Relaxed structures from a DFT study of P substituting for Si at the Σ11 (113)[1-10] symmetric tilt grain boundary in fluorite CoSi2

They can include metastable forms and reference structures, such as a clean host or a free molecule. Learned potentials proposed many of the starting structures, and made any amorphous part.

A bicrystal and its third vector (Co60PSi119), relaxed in r2SCAN:
180
Lattice="9.3966 6.233 -0.003 -5.638 6.233 -0.0039 0.0014 -0.0137 24.1531" pbc="T T T"
Si -1.751 3.024 0.039
Si 1.756 2.993 0.039
Si 3.636 9.226 0.038
Si 0.128 9.257 0.033
Si -3.771 4.717 1.107
Si 3.746 4.717 1.104
Si 0.015 4.779 1.136
Si 1.894 11.012 1.13
Si -1.887 6.439 1.38
Si 5.63 6.438 1.384
Si 0.012 0.15 1.492
Si 1.89 6.383 1.485
Co -1.87 4.106 2.034
Co 5.647 4.106 2.031
Co 1.872 4.042 2.054
Co 3.752 10.275 2.054
Si 1.884 1.763 2.293
Si -0.001 8.029 2.283
Si 3.762 7.996 2.293
Si 7.517 8.028 2.287
Si -0.01 3.486 3.292
Si 3.771 3.485 3.275
Si 1.869 9.719 3.286
Si 5.651 9.717 3.275
Co -0.001 1.209 3.487
Co -1.872 7.438 3.451
Co 1.877 7.442 3.48
Co 5.644 7.438 3.454
Si 1.876 5.19 4.048
Si 3.757 11.423 4.048
Si -1.878 5.198 4.056
Si 5.638 5.197 4.053
Si -3.749 6.875 4.723
Si -0.003 6.887 4.744
Si 3.766 6.875 4.726
Si 7.514 6.887 4.745
Co 3.759 4.624 5.25
Co -3.756 4.624 5.252
Co -0.003 4.63 5.262
Co 1.877 10.863 5.254
Si -1.875 8.552 5.546
Si 5.639 8.551 5.548
Si -0.004 2.325 5.558
Si 1.871 8.559 5.551
Si 1.88 4.05 6.431
Si -1.88 4.056 6.446
Si 5.636 4.055 6.441
Si 3.76 10.281 6.428
Co 1.883 1.742 6.732
Co 3.753 7.975 6.731
Co -0.004 7.992 6.766
Co 7.514 7.991 6.765
Si -3.767 5.733 7.247
Si 3.746 5.733 7.244
Si 7.521 5.735 7.247
Si 0.006 5.736 7.25
Si 0.004 1.186 7.951
Si -1.884 7.424 7.964
Si 1.88 7.424 7.958
Si 5.63 7.418 7.952
Co -1.88 5.186 8.509
Co 1.877 5.174 8.506
Co 5.632 5.182 8.5
Co 3.756 11.403 8.498
Si -1.887 2.892 8.74
Si 1.892 2.856 8.677
Si -0.01 9.128 8.74
Si 3.756 9.088 8.675
Si -3.678 4.595 9.692
Si -0.074 4.611 9.672
Si 3.836 4.598 9.697
Si 1.806 10.85 9.668
Co 0.031 2.332 9.996
Co -1.894 8.515 10.036
Co 5.609 8.51 10.007
Co 1.89 8.568 10.021
Si -0.029 0.057 10.476
Si 1.849 6.291 10.477
Si -1.865 6.146 10.608
Si 5.651 6.146 10.602
Co 1.871 4.021 10.768
Co 3.766 10.251 10.761
Si 1.874 1.537 10.946
Si 3.76 7.776 10.945
Si 0.003 7.945 10.988
Si 7.523 7.952 10.953
Co -3.819 5.572 12.048
Co 0.071 5.631 12.047
Co 3.683 5.59 12.048
Co 7.599 5.656 12.001
Si 0.133 3.226 12.123
Si 3.554 3.23 12.117
Si 5.503 9.435 12.114
Si 2.075 9.503 12.113
Si 1.88 1.429 13.208
P 0.022 7.698 13.157
Si 3.736 7.675 13.208
Si 7.534 7.747 13.184
Si -1.884 5.976 13.45
Si 5.646 6.024 13.457
Si 1.878 6.052 13.567
Si 3.75 12.307 13.566
Co 0.024 2.174 14.136
Co -1.834 8.319 14.069
Co 5.621 8.346 14.108
Co 1.843 8.401 14.093
Si -3.764 4.417 14.371
Si 0 4.448 14.374
Si 3.778 4.41 14.36
Si 1.869 10.688 14.36
Si -1.887 2.731 15.352
Si 1.917 2.723 15.354
Si -0.008 8.978 15.363
Si 3.747 8.96 15.357
Co -1.883 5.014 15.525
Co 1.895 5.001 15.548
Co 5.635 5.015 15.529
Co 3.753 11.234 15.553
Si 0.006 1.023 16.125
Si -1.873 7.248 16.117
Si 1.883 7.255 16.107
Si 5.639 7.254 16.128
Si -3.756 5.559 16.818
Si -0.001 5.57 16.798
Si 3.766 5.563 16.823
Si 7.51 5.576 16.801
Co 1.891 1.584 17.323
Co 0.004 7.824 17.313
Co 3.756 7.818 17.325
Co 7.519 7.826 17.322
Si -1.88 3.896 17.622
Si 1.891 3.887 17.624
Si 5.638 3.899 17.627
Si 3.766 10.122 17.626
Si 0.006 2.163 18.503
Si -1.873 8.391 18.51
Si 1.88 8.399 18.499
Si 5.639 8.391 18.512
Co -3.753 4.456 18.84
Co 0.005 4.472 18.799
Co 3.764 4.456 18.841
Co 1.884 10.708 18.798
Si -3.759 6.713 19.313
Si 0.014 6.714 19.31
Si 3.756 6.714 19.319
Si 7.53 6.717 19.316
Si -1.868 5.026 20.03
Si 1.878 5.027 20.024
Si 5.648 5.028 20.031
Si 3.759 11.26 20.024
Co 0.007 1.041 20.579
Co -1.871 7.261 20.57
Co 1.882 7.274 20.573
Co 5.644 7.263 20.575
Si -0.002 3.357 20.747
Si 1.877 9.59 20.743
Si 3.77 3.319 20.812
Si 5.649 9.553 20.809
Si 1.956 1.594 21.747
Si 3.833 7.827 21.748
Si -0.074 7.848 21.765
Si 7.444 7.849 21.765
Co -1.847 3.928 22.084
Co 1.853 3.876 22.068
Co 5.669 3.928 22.083
Co 3.733 10.11 22.067
Si 1.908 6.156 22.556
Si 3.788 12.389 22.555
Si -1.885 6.297 22.673
Si 5.632 6.297 22.676
Co 0.002 2.197 22.846
Co 1.882 8.431 22.84
Si -3.76 4.495 23.028
Si 3.757 4.496 23.025
Si 0.004 4.664 23.025
Si 1.884 10.898 23.018
Co -3.828 6.796 24.076
Co 3.689 6.795 24.079
Co 0.064 6.857 24.125
Co 7.581 6.856 24.129

A bicrystal and its third vector (Co30PSi59), relaxed in r2SCAN:
90
Lattice="7.5173 0 0.0014 1.8793 6.233 -0.0071 0.0045 -0.0289 24.1461" pbc="T T T"
Si 1.756 2.99 0.04
Si 5.765 3.02 0.038
Si 3.745 4.713 1.105
Si 7.531 4.775 1.135
Si 3.749 0.203 1.385
Si 7.528 0.147 1.491
Co 5.645 4.103 2.032
Co 1.871 4.04 2.056
Si 1.883 1.761 2.295
Si 5.638 1.792 2.289
Si 3.77 3.482 3.278
Si 7.506 3.482 3.291
Co 3.764 1.202 3.455
Co 7.516 1.206 3.485
Si 1.877 5.188 4.05
Si 5.639 5.193 4.055
Si 1.888 0.639 4.73
Si 5.634 0.649 4.748
Co 3.761 4.62 5.253
Co 7.515 4.625 5.259
Si 3.761 2.314 5.552
Si 7.513 2.32 5.558
Si 1.881 4.043 6.43
Si 5.638 4.048 6.443
Co 1.88 1.736 6.739
Co 5.636 1.753 6.769
Si 3.751 5.727 7.247
Si 7.525 5.729 7.245
Si 3.756 1.183 7.965
Si 7.519 1.184 7.96
Co 1.878 5.164 8.503
Co 5.64 5.177 8.506
Si 1.886 2.847 8.68
Si 5.631 2.885 8.742
Si 3.842 4.59 9.691
Si 7.445 4.602 9.668
Co 3.747 2.269 10.038
Co 7.533 2.324 10.025
Si 7.485 0.052 10.472
Si 5.659 6.137 10.604
Co 1.882 4.017 10.759
Si 1.879 1.523 10.94
Si 5.645 1.709 10.994
Co 3.685 5.567 12.037
Co 7.601 5.633 12.04
Si 3.549 3.209 12.115
Si 7.726 3.244 12.12
Si 1.875 1.405 13.202
P 5.669 1.453 13.163
Si 5.636 5.96 13.441
Si 1.886 6.03 13.566
Co 3.799 2.059 14.071
Co 7.503 2.138 14.097
Si 3.774 4.376 14.363
Si 7.516 4.421 14.363
Si 1.898 2.69 15.344
Si 5.638 2.712 15.362
Co 1.891 4.965 15.539
Co 5.641 4.985 15.517
Si 3.77 0.986 16.117
Si 7.528 0.989 16.108
Si 3.768 5.529 16.813
Si 7.521 5.54 16.792
Co 1.89 1.553 17.31
Co 5.648 1.559 17.311
Si 1.894 3.855 17.618
Si 5.644 3.867 17.62
Si 3.767 2.126 18.504
Si 7.528 2.132 18.494
Co 3.769 4.425 18.831
Co 7.528 4.442 18.793
Si 1.882 0.451 19.308
Si 5.656 0.452 19.309
Si 1.884 4.995 20.018
Si 5.653 4.995 20.023
Co 3.77 0.997 20.567
Co 7.527 1.01 20.57
Si 7.52 3.325 20.738
Si 3.774 3.287 20.803
Si 1.96 1.56 21.741
Si 5.569 1.582 21.758
Co 1.858 3.844 22.061
Co 5.674 3.894 22.076
Si 1.913 6.123 22.548
Si 3.757 0.03 22.668
Co 7.524 2.164 22.837
Si 3.762 4.461 23.019
Si 7.526 4.63 23.016
Co 1.815 0.529 24.074
Co 5.708 0.589 24.123
